Relaxed point defects in Sr4Li4AsSb3 (P63/mmc)

Each is one defect in a periodic cell, named by the atoms that it adds and removes. Nearby atoms may have rearranged, and its site needn't be the most stable one. Unless it was free, the lattice is the bulk crystal's, which may come from another functional.

As in place of one Li atom (As7Li23Sb18Sr24, charge -2), loosely relaxed in r2SCAN:
72
Lattice="9.4352 0 -8.4479 -4.7176 8.1711 -8.4479 4.7176 8.1711 8.4479" pbc="T T T"
Sr 4.716 8.177 -12.665
Sb 4.711 5.463 -10.56
Li 2.252 6.767 -10.582
Sb 2.372 9.562 -10.572
Sb 7.055 9.562 -10.551
Li 4.735 11.089 -10.647
Li 7.162 6.772 -10.511
Sr 2.356 4.1 -8.452
Sr -0.016 8.104 -8.492
Sr 7.017 12.289 -8.461
Sr 7.052 4.104 -8.423
Sr 4.699 8.202 -8.447
Sr 9.408 8.213 -8.422
Li 9.43 5.482 -6.354
Li 9.416 13.494 -6.402
Li 6.99 1.448 -6.335
Sb 9.452 2.746 -6.344
As 4.776 2.8 -6.343
Li -0.007 5.442 -6.348
Li 4.713 5.357 -6.251
Sb -2.394 6.753 -6.321
Sb 2.363 6.769 -6.35
Sb 7.039 6.842 -6.345
Li -2.394 9.45 -6.328
Li 2.279 9.513 -6.332
Li 7.146 9.622 -6.339
As -0.098 10.313 -6.309
Sb 4.679 10.921 -6.323
As 9.368 10.942 -6.318
Li 4.72 13.667 -6.315
Sb 7.097 15.003 -6.32
Sr 2.264 12.323 -4.276
Sr 4.729 0.041 -4.236
Sr -2.341 4.1 -4.202
Sr 2.305 4.108 -4.197
Sr 7.099 4.124 -4.237
Sr -0.01 8.085 -4.163
Sr 4.691 8.197 -4.217
Sr 9.408 8.201 -4.231
Sr 7.074 12.267 -4.235
Li 4.719 2.732 -2.194
Sb 4.714 5.469 -2.24
Li 11.678 6.758 -2.187
Sb 2.355 1.372 -2.115
As -0.031 5.46 -2.118
As 9.422 5.505 -2.107
Li 7.172 6.782 -2.111
Sb 2.353 9.531 -2.096
Sb 7.051 9.557 -2.113
Sb 11.811 9.553 -2.111
Li 9.43 10.902 -2.121
Li 4.686 11.023 -2.135
As 4.725 13.63 -2.097
Li 2.463 14.927 -2.149
Li 0.035 2.868 -1.989
Li 2.235 6.737 -2.014
Li -0.008 10.893 -2.047
Sb -0.005 13.632 -1.989
Sr 7.021 4.187 0.031
Sr 9.449 8.189 -0.013
Sr 2.377 12.261 -0.009
Sr 4.719 8.036 0.099
Sr 2.609 4.128 0.162
As 4.902 4.594 2.095
Sb 2.174 7.012 2.118
Sb 7.232 7.021 2.116
Li 2.199 9.688 2.117
Li 7.246 9.702 2.116
Sb 4.717 10.898 2.111
Sr 2.605 4.141 4.056
Sr 4.726 8.047 4.131
Sr 4.712 8.175 8.439

As in place of one Li atom (As7Li23Sb18Sr24, charge +1, atomic moments summing to 0.4 μB), loosely relaxed in r2SCAN:
72
Lattice="9.4352 0 -8.4479 -4.7176 8.1711 -8.4479 4.7176 8.1711 8.4479" pbc="T T T"
Sr 4.702 8.129 -12.6
Li 7.169 6.746 -10.742
Li 2.237 6.737 -10.587
Sb 2.352 9.533 -10.555
Sb 4.716 5.442 -10.526
Sb 7.073 9.527 -10.534
Li 4.71 11.005 -10.471
Sr 7.214 4.146 -8.552
Sr 4.677 8.179 -8.499
Sr 0.009 8.137 -8.445
Sr 2.337 12.238 -8.419
Sr 7.078 12.26 -8.429
As 9.455 5.453 -6.504
Li 4.741 5.268 -6.414
Li -2.213 9.637 -6.391
Li 7.239 9.612 -6.394
Li 9.431 13.517 -6.383
Li 6.93 1.468 -6.319
As 4.707 2.714 -6.334
Sb 9.436 2.662 -6.279
Sb -2.381 6.847 -6.316
Sb 2.407 6.81 -6.306
Sb 7.026 6.839 -6.304
Li 2.272 9.587 -6.348
As 0.009 10.886 -6.334
Sb 4.737 10.862 -6.319
As 9.429 10.907 -6.335
Li 4.717 13.615 -6.328
Sb 7.092 15.017 -6.316
Li 0 5.45 -6.12
Sr 2.446 4.04 -4.27
Sr -0.009 8.263 -4.257
Sr 11.705 12.211 -4.265
Sr 4.708 0.015 -4.215
Sr 7.146 4.141 -4.15
Sr 9.425 8.098 -4.157
Sr 4.706 8.199 -4.156
Sr 2.341 12.246 -4.209
Sr 7.103 12.236 -4.221
Sr 11.722 4.117 -4.148
Li -0.003 2.846 -2.328
As -0.003 5.45 -2.292
Li 2.256 6.749 -2.326
Sb 2.353 1.37 -2.08
Li 4.714 2.728 -2.059
Sb 4.713 5.45 -2.093
Sb 2.352 9.529 -2.084
Sb 7.079 9.533 -2.093
Sb 11.798 9.534 -2.101
Li 4.714 11.022 -2.131
Sb -0.002 13.618 -2.097
As 4.709 13.616 -2.114
Li 2.467 14.918 -2.114
As 9.432 5.446 -2.025
Li 7.175 6.752 -1.99
Li 11.691 6.754 -2.037
Li -0.008 10.892 -2.027
Li 9.437 10.89 -2.039
Sr 2.236 4.163 -0.102
Sr 0 8.016 -0.106
Sr 4.732 8.191 -0.052
Sr 9.444 8.19 0.032
Sr 2.395 12.284 0.002
Sr 7.032 12.274 0.003
Li 4.708 5.261 2.105
Sb 7.035 6.801 2.125
Li 2.192 9.615 2.053
Li 7.167 9.581 2.072
Sb 4.693 10.857 2.138
Sb 2.414 6.839 2.17
Sr 4.761 8.176 4.297
Sr 4.717 8.148 8.398

As in place of one Li atom (As7Li23Sb18Sr24, charge -1, atomic moments summing to 0.5 μB), loosely relaxed in r2SCAN:
72
Lattice="9.4352 0 -8.4479 -4.7176 8.1711 -8.4479 4.7176 8.1711 8.4479" pbc="T T T"
Sr 4.721 8.175 -12.669
Sb 4.713 5.457 -10.559
Li 2.255 6.758 -10.581
Sb 2.369 9.555 -10.569
Sb 7.061 9.552 -10.554
Li 4.721 11.065 -10.612
Li 7.168 6.76 -10.511
Sr 2.358 4.09 -8.45
Sr -0.001 8.125 -8.489
Sr 4.704 8.192 -8.45
Sr 9.432 0.014 -8.439
Sr 7.05 4.088 -8.424
Sr 9.41 8.205 -8.434
Sr 7.014 12.278 -8.447
Li -0.001 5.441 -6.354
Li 9.431 5.461 -6.366
Li 9.426 13.492 -6.396
Li 6.993 1.436 -6.328
Sb 9.465 2.742 -6.345
As 4.76 2.764 -6.339
Sb -2.366 6.784 -6.324
Sb 2.357 6.79 -6.347
Sb 7.055 6.831 -6.35
Li -2.334 9.51 -6.328
Li 2.303 9.532 -6.343
Li 7.152 9.614 -6.341
As -0.028 10.505 -6.322
Sb 4.677 10.916 -6.326
As 9.39 10.919 -6.322
Li 4.726 13.634 -6.303
Sb 7.087 14.995 -6.318
Li 4.708 5.343 -6.247
Sr 2.234 12.302 -4.26
Sr 4.734 0.026 -4.224
Sr -2.339 4.092 -4.206
Sr 2.298 4.095 -4.211
Sr 7.111 4.103 -4.247
Sr -0.005 8.111 -4.174
Sr 4.7 8.205 -4.229
Sr 9.414 8.202 -4.227
Sr 7.074 12.258 -4.229
Li 4.718 2.727 -2.218
Sb 4.715 5.461 -2.247
Sb 2.357 1.366 -2.112
As -0.013 5.458 -2.11
As 9.427 5.484 -2.113
Li 2.242 6.749 -2.063
Li 7.177 6.768 -2.149
Li 11.678 6.76 -2.138
Sb 2.354 9.536 -2.099
Sb 7.058 9.543 -2.108
Sb 11.805 9.543 -2.111
Li 9.43 10.899 -2.122
Li 4.692 11.023 -2.134
As 4.718 13.629 -2.099
Li 2.461 14.924 -2.117
Li 0.02 2.856 -2.014
Li -0.01 10.892 -2.021
Sb -0.007 13.628 -1.985
Sr 6.984 4.159 0.023
Sr 9.451 8.185 -0.016
Sr 2.385 12.255 0.006
Sr 2.531 4.123 0.068
Sr 4.725 8.063 0.051
As 4.784 4.876 2.107
Sb 2.224 6.943 2.108
Sb 7.218 6.952 2.119
Li 2.232 9.66 2.113
Li 7.218 9.673 2.115
Sb 4.718 10.886 2.107
Sr 2.515 4.138 4.157
Sr 4.721 8.073 4.18

As in place of one Sr atom (As7Li24Sb18Sr23, charge +1), relaxed in r2SCAN:
72
Lattice="9.4352 0 -8.4479 -4.7176 8.1711 -8.4479 4.7176 8.1711 8.4479" pbc="T T T"
Sr 4.65 8.237 -12.588
Sr 0.187 8.344 -12.529
Li 7.231 6.758 -10.626
Sb 7.127 9.511 -10.614
Li 4.786 11.072 -10.637
Sb 4.751 5.491 -10.544
Sb 2.454 9.607 -10.37
Li 2.094 6.955 -9.676
As -0.754 7.533 -8.757
Sr 7.048 12.284 -8.46
Sr 9.353 16.257 -8.477
Sr 2.554 3.955 -8.352
Sr 7.131 4.162 -8.418
Sr 9.417 8.148 -8.418
Sr 4.881 8.241 -8.392
Li 1.705 9.285 -7.441
Li -2.134 9.598 -6.879
Li 0.105 5.476 -6.711
Li 6.992 1.437 -6.501
Sb -2.302 6.823 -6.493
As -0.037 11.01 -6.526
Sb 9.445 2.696 -6.36
Sb 2.441 6.774 -6.428
Li 9.446 13.506 -6.375
As 4.746 2.72 -6.277
Li 4.788 5.35 -6.312
As 9.479 10.932 -6.311
Sb 4.792 10.963 -6.266
Sb 7.099 15.005 -6.29
Sb 7.108 6.829 -6.212
Li 7.22 9.635 -6.215
Li 4.759 13.657 -6.115
Li 9.432 5.434 -6.04
Sr 2.148 11.987 -4.461
Sr 0.098 8.275 -4.428
Sr 4.636 8.235 -4.256
Sr -2.243 12.144 -4.344
Sr -2.245 4.058 -4.215
Sr 2.425 4.145 -4.202
Sr 9.482 8.246 -4.212
Sr 7.251 12.302 -4.228
Sr 6.963 3.984 -4.143
Li 2.386 14.813 -2.593
Li 7.138 6.785 -2.377
Li 11.678 6.707 -2.262
As 9.426 5.499 -2.151
As 0.028 5.409 -2.137
Li 2.256 6.79 -2.117
Sb 2.348 9.542 -2.079
Sb 11.816 9.528 -2.069
Sb 7.073 9.596 -2.128
Li 9.496 10.917 -2.106
Li 4.68 11.041 -2.069
Sb -0.024 13.576 -2.142
Li -0.003 2.791 -1.975
Sb 4.704 5.443 -2.021
Li -0.012 10.868 -2.018
Sb 2.424 1.201 -1.896
As 4.598 13.768 -1.791
Li 4.755 2.502 -1.058
Sr 2.238 4.265 0.013
Sr 7.285 4.269 -0.023
Sr 9.418 8.099 -0.018
Sr 4.77 8.196 -0.004
Sr 2.28 12.236 -0.027
Li 4.737 5.408 1.903
Li 2.288 9.615 2.049
Sb 2.357 6.848 2.143
Sb 4.772 10.893 2.137
Li 7.231 9.566 2.214
Sb 7.133 6.833 2.321
Sr 4.661 8.163 4.221

As in place of one Sr atom (As7Li24Sb18Sr23, charge -1), relaxed in r2SCAN:
72
Lattice="9.4352 0 -8.4479 -4.7176 8.1711 -8.4479 4.7176 8.1711 8.4479" pbc="T T T"
Sr 4.879 8.077 -12.796
Sb 2.423 9.513 -10.73
Sb 4.752 5.438 -10.563
Li 2.299 6.743 -10.514
Sb 7.113 9.462 -10.538
Li 4.788 10.969 -10.317
Li 7.239 6.676 -10.211
Sr 2.496 4.066 -8.387
Sr 4.701 8.12 -8.399
Sr 0.128 8.431 -8.361
Sr 2.219 12.063 -8.395
Sr 7.328 12.054 -8.352
Sr 6.839 3.886 -8.315
As 8.06 0.816 -7.987
Li -3.381 9.005 -7.893
Li 9.388 14.827 -7.938
Li 4.732 13.635 -7.146
Li 9.427 5.408 -6.955
Li 0.001 5.443 -6.82
Sb -2.331 6.78 -6.587
Sb 7.078 6.739 -6.381
Sb 4.795 10.901 -6.377
Sb 7.055 14.989 -6.354
Sb 9.435 2.729 -6.331
Sb 2.365 6.817 -6.276
Li 7.22 9.484 -6.219
As 9.457 10.703 -6.183
As 0.147 10.94 -6.209
As 4.618 2.743 -6.113
Li 4.704 5.304 -5.896
Li 2.346 9.617 -5.907
Li 6.846 1.5 -5.774
Sr -2.337 4.237 -4.287
Sr -0.16 8.141 -4.349
Sr 7.125 12.275 -4.278
Sr 4.829 8.182 -4.154
Sr -2.326 12.176 -4.223
Sr 2.111 4.105 -4.142
Sr 7.354 4.282 -4.061
Sr 9.411 7.903 -4.139
Sr 2.581 12.408 -4.144
Sr 4.604 16.071 -4.11
Li 4.759 2.721 -2.755
Li 0.062 10.835 -2.452
Li 9.431 10.88 -2.519
Sb 11.778 9.531 -2.352
Sb 4.765 5.444 -2.169
Li 2.247 6.74 -2.165
Sb 2.397 9.507 -2.21
Sb 2.423 1.367 -2.064
Sb 7.113 9.535 -2.066
Sb 0.041 13.532 -2.074
As 4.79 13.616 -2.019
As 0.026 5.387 -1.916
As 9.502 5.409 -1.873
Li 4.757 11.034 -1.898
Li -0.005 2.724 -1.724
Li 11.792 6.742 -1.743
Li 7.252 6.753 -1.562
Li 2.441 14.919 -1.416
Sr 2.614 4.02 0.047
Sr 4.654 8.158 0.042
Sr 0.106 8.258 0.045
Sr 9.536 8.515 0.133
Sr 2.147 12.008 0.155
Sb 7.104 6.809 1.983
Sb 4.693 10.863 2.099
Sb 2.385 6.708 2.159
Li 7.137 9.579 2.236
Li 4.805 5.325 2.287
Li 2.279 9.482 2.564
Sr 4.814 8.087 4.374

As in place of one Sr atom (As7Li24Sb18Sr23, charge -3), relaxed in r2SCAN:
72
Lattice="9.4352 0 -8.4479 -4.7176 8.1711 -8.4479 4.7176 8.1711 8.4479" pbc="T T T"
Sr 0.173 8.144 -12.632
Sr 4.564 8.215 -12.552
Li 7.285 6.731 -10.958
Sb 4.86 5.416 -10.613
Sb 7.11 9.533 -10.527
Sb 2.326 9.534 -10.395
Li 4.737 11.02 -10.383
Li 0.904 7.035 -9.385
Sr 7.152 4.202 -8.467
Sr -4.473 8.123 -8.455
Sr 9.334 8.076 -8.457
Sr 2.558 4.04 -8.436
Sr 4.709 8.138 -8.437
Sr 7.119 12.252 -8.379
Sr 2.395 12.274 -8.344
As -1.45 7.639 -8.134
Li 0.827 9.099 -7.628
Li 7.053 1.406 -6.679
Li 0.008 5.742 -6.626
As 4.823 2.725 -6.453
Li -2.078 9.494 -6.486
Sb 9.507 2.678 -6.361
Sb 2.431 6.814 -6.408
Sb 4.807 10.891 -6.393
As 9.489 10.872 -6.371
Sb 7.137 14.991 -6.409
Li 4.766 5.313 -6.208
Li 9.499 5.424 -6.24
Sb 7.116 6.795 -6.207
Li 7.221 9.607 -6.242
As -0.027 11.081 -6.188
Li 9.449 13.454 -6.198
Li 4.762 13.593 -5.961
Sb -2.4 6.731 -5.774
Sr 4.646 8.245 -4.269
Sr 9.582 8.232 -4.27
Sr 0.195 8.366 -4.291
Sr 2.36 12.127 -4.271
Sr 7.095 3.943 -4.221
Sr 2.217 4.291 -4.195
Sr -2.308 12.205 -4.204
Sr 7.126 12.32 -4.153
As 4.686 13.463 -2.575
Sb 2.345 1.462 -2.538
Li 7.222 6.723 -2.385
As 9.478 5.444 -2.169
Sb 7.144 9.521 -2.191
Sb 4.755 5.446 -2.135
Li 4.762 10.995 -2.059
Sb 0.033 13.643 -2.141
Li 2.595 15.021 -2.132
Li 4.695 2.662 -2.031
Li 0.047 2.832 -2.001
As 0.08 5.445 -1.996
Li 11.736 6.723 -1.998
Sb 11.862 9.491 -2.012
Li 9.525 10.87 -2.005
Li 2.311 6.769 -1.854
Sb 2.396 9.54 -1.947
Li 0.045 10.919 -1.899
Sr 2.51 12.601 -0.087
Sr 2.458 4.009 0.037
Sr 9.379 8.081 0.01
Sr 4.902 8.165 -0.011
Li 2.306 9.66 1.566
Sb 4.769 10.993 1.948
Sb 2.398 6.847 2.03
Sb 7.116 6.837 2.144
Li 4.744 5.419 2.222
Li 7.256 9.665 2.495
Sr 4.681 8.215 4.172
Sr 2.414 12.014 4.179

As in place of one Sr atom (As7Li24Sb18Sr23, charge -2, atomic moments summing to 0.4 μB), relaxed in r2SCAN:
72
Lattice="9.4352 0 -8.4479 -4.7176 8.1711 -8.4479 4.7176 8.1711 8.4479" pbc="T T T"
Sr 0.162 8.137 -12.598
Sr 4.582 8.229 -12.559
Li 7.269 6.75 -10.879
Sb 4.841 5.433 -10.618
Sb 7.106 9.533 -10.542
Sb 2.343 9.546 -10.398
Li 4.74 11.03 -10.389
Li 1.201 7.032 -9.419
Sr 9.352 8.103 -8.452
Sr 2.569 4.02 -8.425
Sr 7.116 4.197 -8.449
Sr 4.73 8.163 -8.416
Sr 7.124 12.259 -8.386
As -1.394 7.537 -8.279
Sr 2.398 12.282 -8.34
Li 0.849 9.097 -7.668
Li 7.035 1.411 -6.624
Li 0.035 5.657 -6.628
Li -2.06 9.533 -6.58
As 4.803 2.729 -6.39
Sb 9.501 2.677 -6.398
Sb 2.417 6.805 -6.424
Sb 4.813 10.915 -6.377
As 9.505 10.889 -6.37
Sb 7.134 14.998 -6.382
Li 4.764 5.328 -6.189
Li 9.486 5.429 -6.246
Sb 7.115 6.809 -6.217
Li 7.231 9.631 -6.225
As -0.025 11.075 -6.233
Li 9.438 13.456 -6.156
Li 4.765 13.617 -6.087
Sb -2.388 6.776 -5.896
Sr 9.562 8.234 -4.266
Sr 4.644 8.262 -4.28
Sr 0.193 8.37 -4.307
Sr 2.381 12.112 -4.28
Sr 7.099 3.959 -4.212
Sr 2.25 4.243 -4.197
Sr -2.323 12.189 -4.224
Sr 7.086 12.342 -4.138
As 4.688 13.474 -2.458
Li 7.212 6.732 -2.378
Sb 2.349 1.419 -2.309
As 9.462 5.447 -2.156
Sb 7.133 9.524 -2.167
Sb 0.013 13.633 -2.168
Li 2.523 14.943 -2.187
Sb 4.746 5.453 -2.144
Li 11.715 6.719 -2.068
Li 9.51 10.88 -2.08
Li 4.712 2.673 -1.964
As 0.064 5.446 -2.034
Sb 2.392 9.537 -1.961
Sb 11.849 9.501 -2.015
Li 4.754 10.986 -2.019
Li 0.032 2.836 -1.913
Li 2.292 6.778 -1.927
Li 0.031 10.912 -1.945
Sr 2.436 12.516 -0.073
Sr 2.446 4.103 0.047
Sr 9.396 8.086 -0.006
Sr 4.873 8.15 -0.006
Sr 0.164 16.251 -0.016
Li 2.31 9.644 1.665
Sb 4.774 10.966 1.989
Sb 2.395 6.849 2.062
Sb 7.117 6.845 2.172
Li 4.745 5.42 2.265
Li 7.263 9.637 2.357
Sr 4.684 8.229 4.193
Sr 2.445 12.067 4.212

As in place of one Sr atom (As7Li24Sb18Sr23, charge -4, atomic moments summing to 0.4 μB), loosely relaxed in r2SCAN:
72
Lattice="9.4352 0 -8.4479 -4.7176 8.1711 -8.4479 4.7176 8.1711 8.4479" pbc="T T T"
Sr 0.173 8.145 -12.619
Sr 4.606 8.179 -12.552
Li 7.235 6.709 -10.985
Sb 4.809 5.4 -10.508
Sb 7.114 9.536 -10.515
Sb 2.347 9.551 -10.411
Li 4.746 11.024 -10.391
Li 0.915 7.002 -9.429
Sr 7.141 4.197 -8.458
Sr 9.319 8.073 -8.458
Sr 2.567 4.028 -8.384
Sr -4.391 8.105 -8.448
Sr 4.704 8.135 -8.42
Sr 7.119 12.25 -8.366
As -1.32 7.633 -8.276
Sr 2.402 12.267 -8.331
Li 0.825 9.081 -7.674
Li 7.068 1.396 -6.66
Li -0.029 5.81 -6.643
Li -2.038 9.408 -6.535
As 4.832 2.71 -6.405
Sb 9.516 2.673 -6.365
Sb 2.437 6.811 -6.372
Sb 4.808 10.889 -6.395
As 9.474 10.873 -6.351
Sb 7.144 14.988 -6.407
Li 9.497 5.419 -6.259
Li 4.774 5.314 -6.22
Sb 7.123 6.795 -6.184
Li 7.214 9.606 -6.233
As -0.032 11.074 -6.212
Li 9.472 13.468 -6.199
Li 4.763 13.59 -5.927
Sb -2.431 6.73 -5.676
Sr 4.641 8.247 -4.269
Sr 9.584 8.229 -4.266
Sr 0.16 8.343 -4.289
Sr 2.354 12.11 -4.287
Sr 7.094 3.934 -4.221
Sr 2.196 4.318 -4.202
Sr -2.303 12.196 -4.214
Sr 7.143 12.324 -4.147
As 4.682 13.45 -2.65
Sb 2.291 1.5 -2.609
Li 7.222 6.719 -2.383
As 9.485 5.45 -2.163
Sb 7.142 9.515 -2.179
Sb 0.032 13.648 -2.155
Li 2.619 15.064 -2.18
Sb 4.756 5.435 -2.125
Li 4.674 2.622 -2.01
Li 0.026 2.845 -2.029
As 0.068 5.453 -1.975
Li 11.74 6.727 -1.981
Sb 11.854 9.493 -2.002
Li 9.518 10.872 -2.013
Li 4.765 11.003 -2.039
Sb 2.392 9.54 -1.942
Li 0.051 10.924 -1.892
Li 2.308 6.767 -1.839
Sr 2.544 12.682 -0.101
Sr 2.45 3.991 0.036
Sr 9.381 8.083 0.028
Sr 4.9 8.168 -0.008
Li 2.295 9.684 1.557
Sb 4.75 11.008 1.923
Sb 2.39 6.848 2.022
Sb 7.111 6.839 2.139
Li 4.741 5.417 2.222
Li 7.242 9.67 2.552
Sr 4.658 8.231 4.161
Sr 2.396 12.063 4.179

Sb in place of one Li atom (As6Li23Sb19Sr24, charge +2), loosely relaxed in r2SCAN:
72
Lattice="9.4352 0 -8.4479 -4.7176 8.1711 -8.4479 4.7176 8.1711 8.4479" pbc="T T T"
Sr 4.776 8.106 -12.623
Sb 2.364 9.531 -10.716
Sb 4.714 5.434 -10.634
Li 2.25 6.744 -10.553
Sb 7.083 9.54 -10.602
Li 7.198 6.734 -10.312
Li 4.721 11.015 -10.286
Sr 4.632 8.158 -8.501
Sr 0.066 8.284 -8.461
Sr 7.251 12.218 -8.462
Sr 6.715 3.865 -8.442
Sr 2.456 4.065 -8.449
Sr 2.179 12.124 -8.423
Sb 9.459 5.463 -7.205
Li 4.722 13.613 -6.847
Li -0.003 5.451 -6.655
Sb -2.378 6.828 -6.453
Sb 4.727 10.871 -6.452
Sb 9.412 2.688 -6.373
Sb 2.391 6.81 -6.358
Sb 7.037 6.813 -6.399
Sb 7.089 15.005 -6.38
As -0.002 10.881 -6.266
As 9.424 10.905 -6.275
As 4.681 2.705 -6.242
Li -2.219 9.591 -6.248
Li 7.197 9.625 -6.245
Li 9.432 13.504 -6.159
Li 2.255 9.592 -6.067
Li 4.69 5.273 -6.015
Li 6.909 1.426 -5.913
Sr 2.2 4.11 -4.242
Sr -2.226 4.199 -4.218
Sr -0.043 8.023 -4.241
Sr 4.715 8.22 -4.175
Sr 6.925 12.311 -4.238
Sr 2.568 12.374 -4.207
Sr 4.644 16.138 -4.228
Sr 11.625 4.138 -4.15
Sr 7.279 4.221 -4.12
Sr 9.38 8.002 -4.144
Li 4.73 2.707 -2.674
Li 0.013 10.919 -2.653
Li 9.412 10.891 -2.589
Sb 4.736 5.446 -2.23
As 0.007 5.458 -2.208
Sb 11.793 9.54 -2.232
Sb 2.365 9.554 -2.231
Sb 0.012 13.629 -2.243
Sb 2.373 1.363 -2.126
Li 2.256 6.748 -2.105
Sb 7.078 9.536 -2.147
As 4.726 13.623 -2.072
As 9.448 5.453 -2.032
Li 11.695 6.756 -2.011
Li -0.007 2.872 -1.91
Li 4.724 11.03 -1.918
Li 2.473 14.914 -1.866
Li 7.19 6.746 -1.767
Sr 2.71 3.952 -0.054
Sr 0.055 8.546 -0.055
Sr 14.116 8.127 -0.049
Sr 4.693 8.181 -0.045
Sr 9.477 8.346 0.024
Sr 2.227 12.184 -0.001
Sb 7.041 6.794 1.977
Sb 4.685 10.87 2.017
Sb 2.389 6.83 2.162
Li 7.159 9.584 2.15
Li 4.747 5.276 2.444
Li 2.218 9.643 2.434
Sr 4.809 8.226 4.271

Sb in place of one Li atom (As6Li23Sb19Sr24, charge -2), loosely relaxed in r2SCAN:
72
Lattice="9.4352 0 -8.4479 -4.7176 8.1711 -8.4479 4.7176 8.1711 8.4479" pbc="T T T"
Sr 4.689 8.131 -12.66
Li 4.776 11.069 -10.856
Sb 4.708 5.461 -10.553
Sb 7.052 9.546 -10.555
Sb 2.376 9.567 -10.576
Li 2.244 6.766 -10.511
Li 7.155 6.762 -10.48
Sr -0.052 8.134 -8.464
Sr 7.015 12.281 -8.498
Sr 2.405 4.104 -8.426
Sr 7.041 4.098 -8.426
Sr 4.684 8.229 -8.439
Sr 9.393 8.216 -8.429
As 4.765 2.816 -6.361
Li -0.013 5.44 -6.419
Sb 2.34 6.829 -6.367
Li 7.144 9.629 -6.362
Li 2.132 9.709 -6.358
Li 9.387 13.473 -6.416
Li 6.964 1.436 -6.347
Sb 9.401 2.739 -6.329
Li 9.411 5.473 -6.342
Sb -2.431 6.716 -6.335
Sb 7.028 6.855 -6.346
Li -2.539 9.395 -6.308
As -0.341 10.278 -6.271
Sb 4.694 10.939 -6.337
As 9.382 10.921 -6.321
Li 4.75 13.67 -6.297
Sb 7.09 15.001 -6.333
Li 4.689 5.395 -6.224
Sr -2.103 12.282 -4.406
Sr 7.043 4.1 -4.301
Sr 9.42 8.237 -4.273
Sr 4.744 0.054 -4.208
Sr -2.344 4.087 -4.213
Sr 2.279 4.132 -4.201
Sr -0.038 8.063 -4.18
Sr 4.657 8.24 -4.24
Sr 7.071 12.26 -4.222
Sr 2.511 12.34 -4.086
Sb 4.717 5.475 -2.29
Li 7.178 6.799 -2.294
Li 11.699 6.757 -2.266
Li 4.722 2.747 -2.175
As 9.456 5.508 -2.197
Sb 2.347 1.375 -2.127
As -0.035 5.452 -2.114
Sb 2.36 9.522 -2.082
Sb 7.065 9.549 -2.116
Sb 11.817 9.547 -2.134
Li -0.002 10.88 -2.124
Li 9.436 10.9 -2.132
As 4.731 13.627 -2.056
Li 2.463 14.946 -2.069
Li 0.024 2.859 -2.017
Li 2.236 6.734 -1.983
Sb 0.003 13.622 -1.992
Li 4.727 10.987 -1.931
Sr 7.285 4.229 -0.189
Sr 9.469 8.181 -0.067
Sr 14.114 8.173 -0.022
Sr 2.321 12.236 0.026
Sr 2.592 4.081 0.143
Sr 4.759 7.967 0.091
Sb 5.218 4.659 2.094
Sb 2.164 6.974 2.085
Sb 7.299 7.06 2.104
Li 2.23 9.648 2.084
Li 7.248 9.725 2.121
Sb 4.719 10.887 2.074
Sr 4.752 8.008 4.101

Sb in place of one Li atom (As6Li23Sb19Sr24, charge +1, atomic moments summing to 0.5 μB), relaxed in r2SCAN:
72
Lattice="9.4352 0 -8.4479 -4.7176 8.1711 -8.4479 4.7176 8.1711 8.4479" pbc="T T T"
Sr 4.743 8.13 -12.634
Sb 4.726 5.438 -10.661
Sb 2.35 9.54 -10.69
Sb 7.081 9.523 -10.595
Li 2.244 6.745 -10.487
Li 7.173 6.747 -10.497
Li 4.712 11.018 -10.205
Sr 6.982 4.03 -8.495
Sr 4.647 8.162 -8.521
Sr 0.037 8.354 -8.461
Sr 2.545 4.043 -8.445
Sr 2.113 12.128 -8.406
Sr 7.28 12.175 -8.437
Li 4.716 13.618 -6.996
Li -0.004 5.449 -6.822
Sb 9.447 5.455 -6.476
Sb -2.385 6.821 -6.486
Sb 4.724 10.88 -6.465
Sb 9.407 2.558 -6.382
Sb 2.387 6.812 -6.39
Sb 6.93 6.886 -6.386
Sb 7.081 15.005 -6.386
As 4.699 2.728 -6.281
Li -2.228 9.606 -6.285
Li 7.222 9.63 -6.253
As -0.022 10.877 -6.28
As 9.435 10.89 -6.28
Li 2.259 9.598 -6.106
Li 9.425 13.504 -6.149
Li 6.897 1.449 -5.954
Li 4.712 5.276 -6.022
Sr 2.2 4.112 -4.29
Sr -2.218 4.19 -4.271
Sr -0.049 8.035 -4.293
Sr 4.728 8.243 -4.184
Sr 6.914 12.316 -4.23
Sr 2.571 12.365 -4.198
Sr 4.647 16.135 -4.22
Sr 11.607 4.131 -4.112
Sr 7.305 4.236 -4.076
Sr 9.391 7.984 -4.111
Li 4.708 2.732 -2.614
Li 0.004 10.883 -2.569
Li 9.441 10.9 -2.56
Li 2.266 6.756 -2.256
As 0.002 5.455 -2.246
Sb 4.721 5.455 -2.228
Sb 2.356 9.535 -2.224
Sb 11.804 9.546 -2.233
Sb 0.014 13.61 -2.228
Sb 2.367 1.377 -2.139
Li -0.006 2.844 -2.074
Sb 7.089 9.546 -2.144
As 4.726 13.625 -2.054
Li 11.701 6.752 -1.96
As 9.454 5.455 -1.917
Li 4.727 11.041 -1.843
Li 2.478 14.904 -1.808
Li 7.198 6.755 -1.724
Sr 2.416 4.104 -0.095
Sr 0.039 8.208 -0.094
Sr 4.709 8.177 -0.079
Sr 9.503 8.404 0.035
Sr 2.17 12.123 0.009
Sb 7.049 6.792 1.983
Sb 4.694 10.868 1.984
Sb 2.522 6.888 2.132
Li 7.168 9.579 2.138
Li 4.741 5.25 2.425
Li 2.214 9.626 2.393
Sr 4.823 8.203 4.266
Sr 4.68 8.126 8.372
